Relaxed crystal structures

Nb5In (P4/mmm), relaxed in r2SCAN:
{"group": "P4/mmm", "cell": {"a": 3.416, "c": 9.563}, "sites": [["Nb", "1a", 0, 0, 0], ["Nb", "2g", 0, 0, 0.3219], ["Nb", "2h", 0.5, 0.5, 0.1696], ["In", "1d", 0.5, 0.5, 0.5]]}

Nb3Sb (Pm-3n), relaxed in MS2:
{"group": "Pm-3n", "cell": {"a": 5.26}, "sites": [["Nb", "6c", 0.25, 0, 0.5], ["Sb", "2a", 0, 0, 0]]}

Nb6GeTe (Pm-3), relaxed in r2SCAN:
{"group": "Pm-3", "cell": {"a": 5.21}, "sites": [["Nb", "6f", 0.2473, 0, 0.5], ["Ge", "1a", 0, 0, 0], ["Te", "1b", 0.5, 0.5, 0.5]]}

Nb5MoSb2 (P42/nnm), relaxed in r2SCAN:
{"group": "P4_2/nnm", "origin": 1, "cell": {"a": 7.42, "c": 5.241}, "sites": [["Mo", "2a", 0, 0, 0], ["Nb", "2b", 0, 0, 0.5], ["Nb", "8k", 0.1252, 0.6252, 0.25], ["Sb", "4e", 0.25, 0.25, 0.25]]}

Nb5Ge3 (I4/mcm), relaxed in MS2:
{"group": "I4/mcm", "cell": {"a": 10.135, "c": 5.106}, "sites": [["Nb", "4b", 0, 0.5, 0.25], ["Nb", "16k", 0.0762, 0.2219, 0], ["Ge", "4a", 0, 0, 0.25], ["Ge", "8h", 0.1653, 0.6653, 0]]}

Nb5GaAs2 (I4/mcm), relaxed in r2SCAN:
{"group": "I4/mcm", "cell": {"a": 10.14, "c": 5.152}, "sites": [["Nb", "4b", 0, 0.5, 0.25], ["Nb", "16k", 0.0761, 0.2237, 0], ["Ga", "4a", 0, 0, 0.25], ["As", "8h", 0.166, 0.666, 0]]}

Nb20Ga4As8O (Cm), no spin, relaxed in r2SCAN:
{"group": "Cm", "cell": {"a": 14.362, "b": 14.398, "c": 5.239, "beta": 91.16}, "sites": [["Nb", "2a", 0, 0, 0], ["Nb", "2a", 0.0029, 0, 0.5026], ["Nb", "2a", 0.4911, 0, 0.5231], ["Nb", "2a", 0.5004, 0, 0.0213], ["Nb", "4b", 0.1046, 0.1749, 0.237], ["Nb", "4b", 0.1057, 0.3236, 0.7546], ["Nb", "4b", 0.1762, 0.1003, 0.7429], ["Nb", "4b", 0.1858, 0.3908, 0.2222], ["Nb", "4b", 0.3248, 0.0977, 0.2527], ["Nb", "4b", 0.3251, 0.3987, 0.7365], ["Nb", "4b", 0.4021, 0.3246, 0.2411], ["Nb", "4b", 0.4027, 0.1717, 0.7434], ["Ga", "4b", 0.2528, 0.2477, 0.4952], ["Ga", "4b", 0.2565, 0.2439, 0.9876], ["As", "2a", 0.1663, 0, 0.2525], ["As", "2a", 0.331, 0, 0.7765], ["As", "2a", 0.6715, 0, 0.7957], ["As", "2a", 0.8377, 0, 0.2659], ["As", "4b", 0.0005, 0.3309, 0.2593], ["As", "4b", 0.0016, 0.1671, 0.752], ["O", "2a", 0.6087, 0, 0.3162]]}

Nb5WSb2 (P42/nnm), relaxed in r2SCAN:
{"group": "P4_2/nnm", "origin": 1, "cell": {"a": 7.412, "c": 5.254}, "sites": [["W", "2a", 0, 0, 0], ["Nb", "2b", 0, 0, 0.5], ["Nb", "8k", 0.1254, 0.6254, 0.25], ["Sb", "4e", 0.25, 0.25, 0.25]]}

Nb3B2 (P4/mbm), relaxed in MS2:
{"group": "P4/mbm", "cell": {"a": 6.185, "c": 3.286}, "sites": [["Nb", "2a", 0, 0, 0], ["Nb", "4h", 0.1794, 0.6794, 0.5], ["B", "4g", 0.3952, 0.8952, 0]]}
